Relaxed point defects in Ac5Cs5Ta6Nb4O35 (P4)

Each is one defect in a periodic cell, named by the atoms that it adds and removes. Nearby atoms may have rearranged, and its site needn't be the most stable one. Unless it was free, the lattice is the bulk crystal's, which may come from another functional.

One interstitial Ac atom (Ac11Cs10Nb8O70Ta12, charge +3), loosely relaxed in r2SCAN:
111
Lattice="-8.7653 -8.7653 0 8.7653 -8.7653 0 0 -8.7653 11.4848" pbc="T T T"
Ac 0.904 -14.863 0.015
Ac -0.865 -11.361 0.026
Ac -6.088 -9.657 0.026
Ac 2.615 -9.68 0.016
O -0.012 -8.776 0.019
Ac -2.632 -7.887 0.023
Ac 0.841 -6.121 0.026
Ac -4.391 -4.427 0.032
Ac 4.35 -4.362 0.018
Ac -0.844 -2.658 0.015
Ac 6.132 -7.889 0.068
O 1.72 -16.667 1.874
O -0.867 -15.791 1.907
O -3.502 -14.901 1.901
O 2.617 -14.014 1.893
O -0.002 -13.146 1.913
O -2.618 -12.302 1.869
O 6.132 -12.246 1.872
O -5.267 -11.405 1.892
O 3.513 -11.398 1.914
O -7.89 -10.508 1.918
O 0.888 -10.52 1.897
O 7.02 -9.64 1.914
O 4.382 -8.763 1.902
O 1.775 -7.886 1.875
O 2.629 -5.261 1.915
O 0.014 -4.37 1.888
O -1.739 -9.629 1.986
O -4.371 -8.768 1.983
O -0.875 -7.019 1.985
O -3.505 -6.147 1.987
Nb 3.446 -15.777 2.34
Nb -3.499 -10.577 2.337
Ta 0.057 -8.767 2.31
Nb -1.747 -5.207 2.339
Ta -0.005 -17.544 2.361
Nb -1.736 -14.041 2.39
Nb -7.011 -12.265 2.385
Nb 1.754 -12.265 2.385
Nb 5.253 -10.508 2.391
Nb 3.511 -6.998 2.39
O 0.011 -17.536 4.136
O 3.397 -15.755 4.13
O -3.521 -10.635 4.127
O 0.112 -8.783 4.101
O -1.726 -5.144 4.128
O -1.744 -14.019 4.164
O -7.01 -12.27 4.163
O 1.757 -12.268 4.164
O 5.249 -10.525 4.166
O 3.505 -6.999 4.165
Cs -2.609 -7.893 4.404
Cs -0.895 -20.151 5.822
Cs 2.579 -18.438 5.802
Cs -2.619 -16.662 5.802
Cs 0.877 -14.942 5.826
Cs 4.344 -13.104 5.832
Cs -0.831 -11.425 5.811
Cs 2.609 -9.605 5.829
Cs 0.912 -6.104 5.811
Cs -4.354 -13.142 5.854
O 1.753 -21.034 7.349
O 1.748 -12.267 7.348
O -3.519 -19.257 7.352
O -0.025 -17.555 7.354
O -5.239 -15.766 7.354
O -1.727 -14.06 7.352
O 3.751 -15.875 7.463
O 6.924 -14.278 7.463
O -3.411 -10.277 7.465
O -0.235 -8.676 7.471
Ac 6.136 -16.659 7.644
Ta 1.755 -21.038 9.133
Ta -3.534 -19.25 9.132
Ta -0.033 -17.565 9.134
Ta -5.224 -15.749 9.134
Ta -1.718 -14.065 9.133
Ta 1.754 -12.271 9.133
Ta -1.747 -22.71 9.284
Ta 3.423 -15.776 9.284
Ta -3.508 -10.606 9.286
Ta 0.083 -8.771 9.29
O 0.01 -21.916 9.514
O -2.657 -21.019 9.525
O 3.502 -20.166 9.519
O 1.731 -16.686 9.536
O -6.989 -16.631 9.543
O -6.127 -14.019 9.544
O 2.631 -14.018 9.509
O 0.01 -13.16 9.548
O -2.597 -12.297 9.526
O 3.502 -11.389 9.542
O 0.876 -10.528 9.526
O 0.872 -19.291 9.552
O -1.765 -18.419 9.563
O -4.389 -17.517 9.558
O 4.442 -17.51 9.573
O -0.865 -15.8 9.562
O 7.831 -15.806 9.578
O 5.285 -14.967 9.571
O -3.489 -14.895 9.553
O -1.775 -9.582 9.575
O -1.735 -22.781 11.399
O 1.752 -21.038 11.438
O 5.252 -19.298 11.402
O 3.493 -15.762 11.399
O 1.759 -12.273 11.436
O 0.01 -8.785 11.425
O -3.511 -19.273 11.477
O -5.241 -15.768 11.478
O -1.745 -14.043 11.477

One interstitial Ta atom (Ac10Cs10Nb8O70Ta13, charge +5), loosely relaxed in r2SCAN:
111
Lattice="-8.7653 -8.7653 0 8.7653 -8.7653 0 0 -8.7653 11.4848" pbc="T T T"
Ac 0.873 -14.966 0.009
Ac -4.385 -13.063 0.012
Ac -0.962 -11.454 0.011
Ac -2.697 -7.875 0.03
Ac 6.209 -7.821 0.01
Ac 0.817 -6.032 0.046
Ac -4.324 -4.477 0.046
Ac -0.818 -2.631 0.03
Ac 2.634 -9.637 0.234
O 1.719 -16.639 1.922
O -0.904 -15.784 1.901
O -3.522 -14.871 1.893
O 2.632 -13.988 1.86
O 0.006 -13.162 1.916
O -2.607 -12.262 1.896
O 6.108 -12.281 1.876
O -5.241 -11.398 1.928
O 3.501 -11.392 1.878
O -7.857 -10.489 1.947
O 0.842 -10.508 1.944
O 7.013 -9.672 1.929
O -1.741 -9.588 1.92
O -4.427 -8.771 1.947
O 4.406 -8.75 1.943
O 1.744 -7.886 1.892
O -0.845 -7.001 1.892
O -3.488 -6.164 1.929
O 2.613 -5.281 1.866
O -0.026 -4.341 1.915
Ta -0.035 -17.527 2.349
Nb 3.486 -15.743 2.372
Nb -1.757 -14.023 2.408
Nb -7.005 -12.285 2.372
Nb 1.73 -12.279 2.425
Nb -3.468 -10.505 2.382
Nb 5.278 -10.53 2.434
Ta -0.015 -8.741 2.412
Nb 3.521 -6.986 2.426
Nb -1.754 -5.258 2.415
O -0.072 -17.496 4.128
O 3.482 -15.673 4.15
O -7.005 -12.356 4.15
O -1.768 -14.021 4.176
O 1.755 -12.307 4.186
O 5.274 -10.568 4.194
O -3.429 -10.536 4.16
O -0.023 -8.714 4.173
O 3.517 -6.951 4.187
O -1.756 -5.245 4.18
Cs 2.609 -18.392 4.877
Cs -2.642 -16.653 5.814
Cs -0.841 -11.379 5.805
Cs 2.625 -9.633 5.796
Cs 0.86 -6.166 5.827
Cs -0.825 -20.132 5.948
Cs 0.872 -14.929 5.896
Cs -4.394 -13.119 5.919
Cs 4.387 -13.124 5.858
Cs -2.666 -7.907 5.94
O -3.567 -19.297 7.311
O -5.245 -15.857 7.314
O -1.75 -14.012 7.289
O 7.004 -14.03 7.283
O 1.715 -12.186 7.313
O 0.077 -8.739 7.317
O 2.062 -20.249 7.57
O 0.799 -17.763 7.57
O 3.195 -16.551 7.564
O -4.311 -10.278 7.569
Ta 2.629 -18.398 8.116
Ta -3.52 -19.313 9.085
Ta -5.226 -15.826 9.088
Ta -1.755 -14.02 9.066
Ta 7.01 -14.019 9.061
Ta 1.713 -12.209 9.088
Ta 0.013 -8.724 9.088
O -0.088 -21.625 9.285
Ta 1.782 -21.105 9.315
Ta 5.301 -19.312 9.32
O -1.579 -18.667 9.303
Ta -0.043 -17.489 9.322
O -1.089 -15.9 9.336
Ta 3.47 -15.693 9.314
O 5.341 -15.176 9.305
O -6.326 -14.116 9.341
O 2.818 -13.914 9.332
O -1.926 -9.372 9.286
O -2.43 -12.142 9.354
O -2.822 -21.148 9.482
O -4.201 -17.471 9.518
O 8.074 -15.659 9.488
O -3.595 -14.721 9.457
O 0.079 -13.309 9.476
O 3.424 -11.246 9.533
O 0.691 -10.563 9.528
O 1.402 -19.016 9.641
O 3.855 -17.778 9.637
O -6.938 -16.785 9.556
O 3.645 -20.415 9.716
O 1.604 -16.373 9.696
O 1.618 -21.073 11.297
O 5.37 -19.179 11.301
O -0.104 -17.599 11.313
O 3.609 -15.728 11.295
O -1.743 -22.78 11.357
O -3.436 -19.261 11.417
O 8.679 -17.543 11.445
O -5.244 -15.728 11.424
O -1.758 -14.033 11.365
O 1.747 -12.303 11.422
Ac -6.131 -18.403 11.48

One interstitial Nb atom (Ac10Cs10Nb9O70Ta12, charge +5), loosely relaxed in r2SCAN:
111
Lattice="-8.7653 -8.7653 0 8.7653 -8.7653 0 0 -8.7653 11.4848" pbc="T T T"
Ac 0.958 -14.83 0.012
Ac -4.441 -13.046 0.046
Ac -0.883 -11.314 0.01
Ac 2.552 -9.702 0.011
Ac -6.068 -9.64 0.031
Ac 0.813 -6.115 0.03
Ac -4.387 -4.453 0.016
Ac -0.818 -2.726 0.038
Ac 6.128 -7.879 0.223
O 1.739 -16.692 1.931
O -0.847 -15.773 1.936
O -3.503 -14.893 1.881
O 2.601 -14.021 1.9
O -0.011 -13.119 1.892
O -2.64 -12.295 1.868
O 6.147 -12.237 1.861
O -5.282 -11.352 1.912
O 3.515 -11.409 1.918
O -7.922 -10.515 1.877
O 0.896 -10.499 1.899
O -1.725 -9.642 1.938
O 7.018 -9.631 1.872
O 4.357 -8.765 1.929
O -4.342 -8.746 1.941
O 1.75 -7.847 1.914
O -3.527 -6.12 1.92
O 2.656 -5.236 1.888
O 0.021 -4.406 1.927
O -0.91 -7.026 1.954
Ta 0.01 -17.542 2.401
Nb 3.466 -15.776 2.383
Nb -1.732 -14.003 2.423
Nb -7.014 -12.256 2.413
Nb 1.749 -12.259 2.41
Nb -3.492 -10.538 2.373
Nb 5.243 -10.529 2.42
Ta 0.033 -8.755 2.351
Nb 3.484 -6.988 2.433
Nb -1.764 -5.23 2.374
O 0.081 -8.784 4.131
O 0.01 -17.577 4.162
O 3.435 -15.744 4.161
O -1.739 -13.967 4.184
O -7.006 -12.252 4.179
O 1.741 -12.269 4.178
O -3.502 -10.606 4.151
O 5.26 -10.554 4.181
O 3.48 -6.958 4.193
O -1.775 -5.161 4.152
Cs -2.607 -7.896 4.883
Cs -0.863 -20.127 5.831
Cs -2.622 -16.658 5.79
Cs 0.853 -14.909 5.822
Cs 2.633 -9.627 5.814
Cs 2.663 -18.385 5.939
Cs -4.385 -13.152 5.865
Cs 4.386 -13.165 5.919
Cs -0.878 -11.349 5.901
Cs 0.825 -6.158 5.941
O 1.739 -21.034 7.282
O -3.545 -19.201 7.312
O -0.066 -17.552 7.313
O -5.19 -15.752 7.313
O -1.73 -14.107 7.313
O 1.752 -12.244 7.287
O 4.287 -16.014 7.552
O 6.719 -14.786 7.555
O -3.201 -9.751 7.558
O -0.78 -8.529 7.568
Nb 6.131 -16.647 8.107
Ta 1.753 -21.029 9.06
Ta -3.545 -19.222 9.087
Ta -0.018 -17.563 9.085
Ta -5.244 -15.734 9.087
Ta -1.716 -14.076 9.087
Ta 1.751 -12.262 9.065
Ta -1.784 -22.706 9.315
O 0.084 -22.181 9.31
O -2.447 -20.933 9.329
O 3.418 -19.873 9.28
O 1.916 -16.912 9.302
O -7.182 -16.388 9.293
Ta 3.455 -15.739 9.314
O 2.423 -14.143 9.319
O -2.81 -12.362 9.339
Ta -3.481 -10.591 9.315
Ta 0.042 -8.787 9.329
O 1.066 -10.391 9.368
O 0.689 -19.39 9.494
O -1.834 -18.263 9.538
O -4.563 -17.574 9.525
O -0.694 -15.723 9.524
O -3.428 -15.031 9.55
O -5.947 -13.901 9.477
O -0.083 -12.974 9.458
O 3.584 -11.553 9.476
O 4.871 -17.284 9.642
O 7.393 -16.01 9.647
O 5.12 -14.644 9.685
O -1.627 -9.874 9.719
O -1.655 -22.733 11.296
O 5.128 -19.334 11.296
O -8.652 -17.433 11.321
O 3.392 -15.836 11.295
O 1.77 -21.024 11.356
O -3.505 -19.319 11.422
O 0.06 -17.511 11.448
O -5.35 -15.788 11.416
O -1.736 -13.979 11.423
O 1.748 -12.283 11.364
Ac -2.629 -16.647 11.482

O in place of one Cs atom (Ac10Cs9Nb8O71Ta12, charge +1), loosely relaxed in r2SCAN:
110
Lattice="-8.7653 -8.7653 0 8.7653 -8.7653 0 0 -8.7653 11.4848" pbc="T T T"
Ac 0.89 -14.953 0.01
Ac -0.926 -11.396 0.01
Ac 2.65 -9.605 0.005
O 0.065 -8.856 0.029
Ac -2.624 -7.886 -0.001
Ac -4.306 -4.398 0.021
O 1.806 -12.264 0.296
O 7.047 -9.637 1.836
O -4.384 -8.797 1.803
O -0.846 -7.011 1.811
O 0.052 -4.378 1.801
O 1.756 -16.682 1.875
O -0.853 -15.806 1.885
O -3.504 -14.91 1.861
O -2.627 -12.284 1.935
O -5.287 -11.418 1.856
O -7.876 -10.554 1.86
O -1.763 -9.634 1.909
O 4.387 -8.756 1.851
O 1.755 -7.901 1.926
O 2.63 -5.24 1.86
O 6.169 -12.265 1.975
O -3.474 -6.159 1.959
O 0.009 -13.154 2.056
O 0.854 -10.531 2.142
O 2.63 -14.036 2.157
O 3.516 -11.39 2.15
Ta 0.026 -17.561 2.307
Nb 1.773 -12.269 2.282
Nb -3.522 -10.536 2.342
Ta -0.017 -8.74 2.348
Nb 3.505 -7.002 2.34
Nb -1.709 -5.259 2.346
Nb -1.762 -14.056 2.378
Nb -7.007 -12.282 2.407
Nb 5.311 -10.487 2.387
Nb -5.239 -7.062 2.381
O 0.018 -17.583 4.086
O 3.5 -16.028 4.141
O -3.581 -10.519 4.12
O 5.382 -10.313 4.148
O -0.075 -8.649 4.125
O 3.541 -6.974 4.119
O -1.544 -5.298 4.109
O -1.816 -14.081 4.154
O -7.019 -12.304 4.175
O 1.657 -12.242 4.553
O 2.46 -12.495 5.631
Cs -1.086 -20.277 5.801
Cs 2.591 -18.509 5.791
Cs -2.503 -16.638 5.795
Cs 0.956 -15.076 5.798
Cs -4.358 -13.192 5.823
Cs -1.04 -11.181 5.789
Cs 2.788 -9.527 5.806
Cs -2.742 -7.595 5.802
Cs 0.902 -6.188 5.786
O 1.682 -12.247 7.097
O 1.745 -21.076 7.325
O -3.397 -19.081 7.346
O 3.48 -16.003 7.343
O -1.783 -14.088 7.339
O -0.043 -8.687 7.345
O 0.014 -17.602 7.403
O -5.241 -15.734 7.392
O 7.234 -14.064 7.389
O -3.587 -10.527 7.383
Ta 1.758 -21.052 9.089
Ta -3.479 -19.264 9.108
Ta 3.524 -15.809 9.105
Ta -1.746 -14.046 9.118
Ta 1.774 -12.279 9.073
Ta -0.008 -8.757 9.123
Ta -1.713 -22.787 9.154
Ta 0.021 -17.566 9.181
Ta -5.254 -15.765 9.175
Ta -3.525 -10.537 9.163
O 2.632 -14.034 9.331
O 3.51 -11.389 9.329
O 0.023 -13.153 9.407
O 0.872 -10.541 9.378
O -2.594 -21.028 9.463
O -7.005 -16.661 9.544
O 5.29 -14.921 9.479
O -2.626 -12.287 9.5
O -1.764 -9.649 9.543
O 3.475 -20.186 9.603
O 0.897 -19.335 9.606
O -1.737 -18.405 9.624
O 4.384 -17.552 9.625
O -4.382 -17.521 9.603
O 1.764 -16.679 9.575
O -0.851 -15.797 9.581
O 7.914 -15.781 9.624
O -3.494 -14.91 9.573
O -6.135 -13.998 9.604
O 0.056 -21.911 9.659
O 1.812 -12.279 11.16
O -3.519 -19.383 11.41
Ac -6.123 -18.427 11.445
O 3.475 -15.717 11.407
Ac 0.901 -14.906 11.443
O -1.758 -13.973 11.425
Ac 4.411 -13.159 11.44
Ac -0.886 -11.405 11.443
O 0.054 -8.826 11.432
O -1.756 -22.753 11.455
O 5.243 -19.373 11.474
Ac 6.141 -16.65 11.469
O -5.281 -15.697 11.482

O in place of one Cs atom (Ac10Cs9Nb8O71Ta12, charge +3), loosely relaxed in r2SCAN:
110
Lattice="-8.7653 -8.7653 0 8.7653 -8.7653 0 0 -8.7653 11.4848" pbc="T T T"
Ac 0.907 -14.794 0.003
O -1.667 -14.047 -0.001
Ac 4.39 -13.126 0.006
O 5.306 -10.463 0.012
Ac 2.718 -9.652 0.002
Ac 6.074 -7.845 0
Ac -0.887 -2.697 0.005
O -0.01 -17.46 0.244
O -2.632 -12.245 1.836
O 0.875 -10.449 1.841
O 1.72 -7.88 1.85
O -3.482 -6.122 1.838
O -3.519 -14.894 1.866
O 2.642 -13.984 1.93
O 6.147 -12.279 1.918
O -5.228 -11.366 1.865
O 3.505 -11.371 1.852
O -1.692 -9.613 1.88
O 4.383 -8.755 1.927
O -4.354 -8.743 1.902
O -0.848 -7.044 1.852
O 2.643 -5.244 1.879
O -0.018 -13.106 1.97
O -7.875 -10.482 2.042
O 0.023 -4.374 1.958
Ta 0.014 -17.495 2.141
O 1.758 -16.641 2.097
O 7.046 -9.635 2.111
O -0.874 -15.778 2.169
Nb 3.539 -15.739 2.406
Nb -1.788 -13.991 2.42
Nb -6.973 -12.255 2.403
Nb 1.742 -12.224 2.382
Nb -3.463 -10.483 2.363
Nb 5.253 -10.532 2.409
Ta 0.019 -8.749 2.419
Nb 3.488 -7.007 2.363
Nb -1.724 -5.277 2.37
O 1.785 -12.099 4.141
O -3.447 -10.515 4.135
O 3.457 -6.984 4.137
O -1.751 -5.34 4.141
O 3.69 -15.779 4.164
O -1.956 -13.921 4.174
O -6.93 -12.285 4.172
O 5.177 -10.562 4.18
O 0.04 -8.743 4.178
O 0.151 -17.765 4.459
O 0.061 -16.942 5.556
Cs -1.073 -20.393 5.82
Cs 2.908 -18.373 5.832
Cs 4.11 -13.256 5.834
Cs -4.403 -13.073 5.83
Cs -0.772 -11.584 5.824
Cs 2.606 -9.625 5.804
Cs -2.511 -7.906 5.805
Cs 0.918 -6.125 5.81
Cs -2.887 -16.519 5.855
O 0.101 -17.654 6.717
O 1.816 -21.094 7.332
O -3.604 -19.343 7.326
O 3.695 -15.808 7.345
O -1.94 -13.954 7.347
O 0.032 -8.779 7.343
O -5.325 -15.729 7.391
O 7.016 -14.102 7.377
O 1.789 -12.063 7.388
O -3.412 -10.496 7.389
Ta 1.78 -21.024 9.106
Ta -3.516 -19.293 9.101
Ta 3.536 -15.748 9.108
Ta -1.775 -13.992 9.109
Ta 1.749 -12.229 9.149
Ta 0.016 -8.756 9.102
Ta -5.275 -15.763 9.172
Ta 7.034 -14.037 9.155
Ta -3.467 -10.491 9.166
O 0.887 -19.242 9.333
O -1.723 -18.39 9.283
Ta 0.009 -17.498 9.351
O 1.755 -16.639 9.358
O -0.876 -15.771 9.352
O 0.019 -21.904 9.515
O -2.616 -21.04 9.548
O -4.382 -17.521 9.511
O 2.65 -13.988 9.493
O -0.014 -13.103 9.473
O 3.53 -20.132 9.557
O 4.409 -17.51 9.573
O -7.037 -16.639 9.622
O 7.909 -15.798 9.607
O -3.518 -14.891 9.604
O 5.281 -14.891 9.619
O -6.129 -14.004 9.606
O -2.629 -12.25 9.616
O 3.512 -11.37 9.63
O -1.705 -9.621 9.631
O 0.883 -10.46 9.672
O -0.011 -17.521 11.221
O 1.697 -20.978 11.42
O -3.409 -19.189 11.396
O 3.454 -15.795 11.416
O -1.661 -14.035 11.423
Ac -0.895 -20.226 11.482
Ac -6.045 -18.403 11.48
Ac -2.695 -16.611 11.48
O -5.293 -15.812 11.481
Ac 0.916 -14.789 11.475
Ac 4.383 -13.137 11.469
O 1.708 -12.282 11.467

O in place of one Cs atom (Ac10Cs9Nb8O71Ta12, charge -1), loosely relaxed in r2SCAN:
110
Lattice="-8.7653 -8.7653 0 8.7653 -8.7653 0 0 -8.7653 11.4848" pbc="T T T"
O 1.722 -16.67 1.829
O -3.513 -14.889 1.816
O -2.656 -12.275 1.848
O -1.78 -9.628 1.844
O 4.369 -8.751 1.827
O -0.015 -4.381 1.831
O -0.892 -15.761 1.891
O 2.582 -14.028 1.941
O -0.043 -13.14 1.853
O -5.297 -11.375 1.917
O -7.931 -10.506 1.866
O 0.828 -10.505 1.881
O 7.001 -9.618 1.899
O -4.4 -8.764 1.854
O -0.892 -7.019 1.864
O 2.616 -5.245 1.934
O 6.131 -12.257 1.981
O 3.479 -11.372 1.951
O 1.723 -7.892 2
O -3.528 -6.14 1.986
Ta -0.021 -17.516 2.298
Nb -1.778 -14.016 2.348
Nb -7.047 -12.259 2.345
Nb -3.531 -10.516 2.319
Ta -0.034 -8.765 2.314
Nb 3.494 -7.009 2.332
Nb 3.467 -15.783 2.351
Nb 1.718 -12.255 2.352
Nb 5.243 -10.498 2.365
Nb -1.764 -5.262 2.37
O 0.008 -17.504 4.082
O 3.394 -15.926 4.121
O -1.811 -13.991 4.126
O -7.072 -12.256 4.129
O 1.601 -12.227 4.127
O -3.52 -10.538 4.104
O 5.25 -10.355 4.137
O -0.098 -8.797 4.098
O 3.61 -6.998 4.115
O -1.603 -5.305 4.138
Cs -1.059 -20.142 5.682
Cs -2.746 -7.858 5.65
Cs 0.966 -6.299 5.674
Cs 2.503 -18.433 5.822
Cs -2.558 -16.587 5.8
Cs 1.064 -14.793 5.831
Cs -0.932 -11.324 5.803
Cs 2.724 -9.845 5.83
Cs -4.42 -13.134 5.852
O 1.718 -21.05 7.347
O -5.285 -15.799 7.343
O -1.729 -14.001 7.346
O -3.582 -10.494 7.343
O 0.023 -8.787 7.347
O -3.44 -19.126 7.354
O -0.058 -17.528 7.356
O 3.527 -15.888 7.357
O 6.278 -14.293 7.372
O 7.667 -13.748 7.365
O 1.556 -12.213 7.354
Ta 1.718 -21.037 9.133
Ta -3.52 -19.262 9.127
Ta 5.222 -19.275 9.13
Ta -0.022 -17.52 9.141
Ta -5.28 -15.772 9.13
Ta 3.49 -15.775 9.132
Ta -1.772 -14.011 9.134
Ta 1.718 -12.261 9.128
Ta -0.024 -8.763 9.131
Ta 6.98 -14.015 9.187
O 3.48 -11.378 9.427
O -2.623 -21.012 9.488
O 3.474 -20.144 9.539
O 0.843 -19.279 9.53
O 1.732 -16.668 9.505
O 7.851 -15.778 9.492
O -3.519 -14.908 9.484
O -6.139 -14.013 9.522
O 2.573 -14.029 9.451
O -2.67 -12.268 9.494
O -1.777 -9.647 9.503
O 0.014 -21.901 9.633
O -1.777 -18.374 9.607
O -4.415 -17.519 9.564
O 4.366 -17.529 9.6
O -7.038 -16.643 9.556
O -0.887 -15.76 9.554
O -0.039 -13.13 9.602
O 0.848 -10.504 9.585
O 5.192 -14.9 9.66
O -1.759 -22.784 11.327
Ac -0.891 -20.151 11.447
O -3.579 -19.327 11.416
O 5.274 -19.332 11.449
Ac -6.15 -18.419 11.445
O 8.694 -17.501 11.448
Ac 6.117 -16.661 11.448
O -5.249 -15.724 11.443
O -1.861 -14.01 11.447
Ac 4.328 -13.134 11.442
O 1.808 -12.271 11.418
Ac 0.874 -23.644 11.453
Ac 4.358 -21.902 11.48
O 1.777 -21.017 11.466
Ac 2.599 -18.401 11.465
O 0.038 -17.506 11.467
Ac -2.668 -16.616 11.462
O 3.364 -15.761 11.458
Ac 0.876 -14.905 11.459
Ac -0.927 -11.389 11.463

O in place of one Cs atom (Ac10Cs9Nb8O71Ta12, charge -3), loosely relaxed in r2SCAN:
110
Lattice="-8.7653 -8.7653 0 8.7653 -8.7653 0 0 -8.7653 11.4848" pbc="T T T"
Ac 0.899 -14.866 0.026
Ac -4.341 -13.145 -0.001
Ac -6.108 -9.674 0.001
Ac 2.619 -9.689 0.04
O 0.09 -8.779 -0.001
Ac -2.62 -7.874 0.022
Ac 6.163 -7.878 0.004
Ac 0.931 -6.167 0.01
Ac -0.919 -2.637 0.002
Ac 4.327 -13.143 0.06
Ac -0.765 -11.444 0.069
O 1.753 -16.74 1.847
O 3.517 -11.288 1.825
O 4.433 -8.732 1.841
O -0.846 -7.035 1.844
O 0.023 -4.403 1.819
O -0.887 -15.821 1.931
O -3.481 -14.877 1.865
O 2.546 -14.117 1.893
O 0.031 -13.242 1.87
O -2.612 -12.269 1.935
O -7.91 -10.548 1.868
O 0.968 -10.472 1.922
O 7.025 -9.66 1.883
O -1.719 -9.639 1.885
O -4.36 -8.774 1.85
O 2.663 -5.248 1.948
O 6.165 -12.282 1.996
O -5.257 -11.381 1.983
O 1.775 -7.846 1.966
O -3.495 -6.17 2.02
Ta -0.009 -17.555 2.309
Ta 0.06 -8.811 2.347
Nb 3.47 -15.775 2.375
Nb -1.677 -14.005 2.393
Nb -7.007 -12.28 2.361
Nb -3.479 -10.504 2.365
Nb 5.244 -10.538 2.379
Nb 3.563 -7.01 2.367
Nb -1.723 -5.299 2.361
Nb 1.859 -12.303 2.839
O 0.017 -17.573 4.097
O 3.396 -15.971 4.142
O 3.148 -12.662 4.056
O -7.069 -12.293 4.146
O 0.647 -11.983 4.137
O 5.292 -10.336 4.145
O -0.014 -8.726 4.128
O -1.532 -5.331 4.131
O -1.77 -14.059 4.173
O -3.502 -10.469 4.151
O 3.613 -7.006 4.154
Cs -1.089 -20.303 5.793
Cs 2.483 -18.432 5.821
Cs -2.503 -16.624 5.803
Cs 1.133 -14.647 5.785
Cs -4.375 -13.159 5.843
Cs 2.75 -10.005 5.809
Cs -2.78 -7.647 5.754
Cs 0.952 -6.282 5.807
Cs -1.072 -11.191 6.08
O 1.783 -21.056 7.352
O -3.381 -19.139 7.402
O -0.051 -17.541 7.399
O 3.499 -15.922 7.377
O -5.235 -15.841 7.375
O 7.11 -14.093 7.359
O -1.7 -14.049 7.39
O 1.58 -12.218 7.406
O -3.658 -10.459 7.386
O 0.084 -8.733 7.402
Ta 7.03 -14.036 9.143
Ta 1.763 -21.054 9.155
Ta -3.468 -19.287 9.178
Ta 5.241 -19.277 9.173
Ta 0.006 -17.541 9.188
Ta -5.237 -15.798 9.165
Ta 3.512 -15.792 9.156
Ta -1.745 -14.03 9.179
Ta 1.758 -12.272 9.178
Ta 0.021 -8.762 9.19
O 3.512 -11.372 9.448
O 0.006 -21.918 9.524
O -2.613 -21.049 9.505
O 0.889 -19.29 9.522
O 1.753 -16.656 9.538
O -3.492 -14.913 9.511
O 5.275 -14.923 9.524
O -6.124 -14.051 9.501
O 2.636 -14.032 9.47
O -2.61 -12.265 9.474
O -1.749 -9.64 9.481
O 3.517 -20.18 9.566
O -4.352 -17.535 9.612
O 4.388 -17.533 9.639
O -6.977 -16.688 9.605
O -0.867 -15.784 9.606
O 7.913 -15.783 9.565
O 0.008 -13.166 9.646
O 0.863 -10.53 9.621
O -1.73 -18.41 9.667
O -1.741 -22.787 11.427
O 1.754 -21.069 11.351
O 5.338 -19.34 11.43
O 3.469 -15.719 11.442
O 1.88 -12.286 11.442
O -3.553 -19.363 11.459
O 8.716 -17.537 11.466
O -5.204 -15.73 11.458
O -1.858 -14.01 11.466

O in place of one Cs atom (Ac10Cs9Nb8O71Ta12, charge +2, atomic moments summing to 0.9 μB), loosely relaxed in r2SCAN:
110
Lattice="-8.7653 -8.7653 0 8.7653 -8.7653 0 0 -8.7653 11.4848" pbc="T T T"
O 0.07 -8.844 0.024
O 1.783 -12.259 0.174
O -5.28 -11.412 1.849
O 7.044 -9.632 1.842
O -4.372 -8.788 1.822
O 4.393 -8.755 1.843
O -0.849 -7.02 1.83
O 0.052 -4.386 1.8
O 1.763 -16.683 1.886
O -0.848 -15.806 1.885
O -3.495 -14.914 1.863
O -2.625 -12.291 1.944
O -7.877 -10.551 1.852
O -1.751 -9.645 1.912
O 1.754 -7.9 1.933
O -3.475 -6.153 1.944
O 2.641 -5.242 1.851
Nb 1.784 -12.272 2.048
O 6.177 -12.257 1.965
O 2.633 -14.028 2.094
O 0.025 -13.156 2.063
O 3.517 -11.388 2.082
O 0.878 -10.538 2.14
Ta 0.028 -17.561 2.314
Nb 3.508 -7.005 2.346
Nb 3.533 -15.816 2.386
Nb -1.751 -14.064 2.387
Nb -7.005 -12.282 2.403
Nb -3.516 -10.539 2.355
Nb 5.305 -10.485 2.389
Ta -0.014 -8.751 2.36
Nb -1.713 -5.257 2.357
O 0.01 -17.588 4.091
O 3.487 -15.965 4.147
O -3.589 -10.515 4.128
O 5.331 -10.333 4.15
O -0.059 -8.671 4.135
O 3.547 -6.975 4.124
O -1.565 -5.293 4.118
O -1.791 -14.089 4.162
O -7.013 -12.303 4.167
O 1.763 -12.282 4.879
Cs -1.073 -20.252 5.798
Cs 2.598 -18.5 5.791
Cs -2.557 -16.646 5.799
Cs 0.883 -15.15 5.791
Cs -4.353 -13.192 5.825
Cs -1.084 -11.191 5.778
Cs 2.724 -9.433 5.804
Cs -2.736 -7.629 5.804
Cs 0.883 -6.154 5.787
O 2.427 -12.494 6.009
O 1.589 -12.217 7.13
O 1.752 -21.072 7.307
O -3.449 -19.104 7.333
O 3.468 -15.951 7.329
O -1.745 -14.088 7.329
O -0.03 -8.715 7.331
O 0.004 -17.602 7.379
O -5.235 -15.738 7.375
O 7.207 -14.058 7.368
O -3.587 -10.524 7.363
Ta 1.761 -21.053 9.069
Ta -3.481 -19.261 9.097
Ta 3.533 -15.803 9.094
Ta -1.734 -14.055 9.108
Ta 7.049 -14.02 9.132
Ta -3.519 -10.541 9.141
Ta -0.009 -8.766 9.108
Ta 0.025 -17.566 9.156
Ta -5.251 -15.768 9.157
Ta 1.787 -12.282 9.301
O 2.642 -14.028 9.356
O 0.027 -13.16 9.434
O 3.514 -11.391 9.359
O 0.875 -10.544 9.398
O -2.587 -21.021 9.455
O -7.005 -16.661 9.518
O 1.769 -16.678 9.547
O 5.291 -14.916 9.48
O -2.624 -12.294 9.481
O -1.759 -9.655 9.527
O 0.056 -21.917 9.631
O 3.48 -20.181 9.59
O 0.896 -19.331 9.587
O -1.736 -18.403 9.599
O -4.378 -17.522 9.592
O 4.393 -17.548 9.592
O -0.847 -15.802 9.572
O 7.911 -15.785 9.592
O -3.487 -14.914 9.554
O -6.126 -14 9.591
O 1.812 -12.28 11.226
O -3.505 -19.372 11.414
O 3.476 -15.739 11.405
O -1.759 -13.981 11.422
O 0.054 -8.805 11.428
Ac 0.865 -23.773 11.453
O -1.747 -22.746 11.455
Ac -4.298 -21.95 11.461
Ac -0.972 -20.146 11.46
O 5.261 -19.365 11.456
Ac -6.102 -18.368 11.462
Ac 2.675 -18.316 11.453
Ac -2.618 -16.65 11.474
Ac 6.15 -16.649 11.451
O -5.287 -15.726 11.468
Ac 0.882 -14.967 11.465
Ac -4.251 -13.191 11.461
Ac -0.925 -11.385 11.456
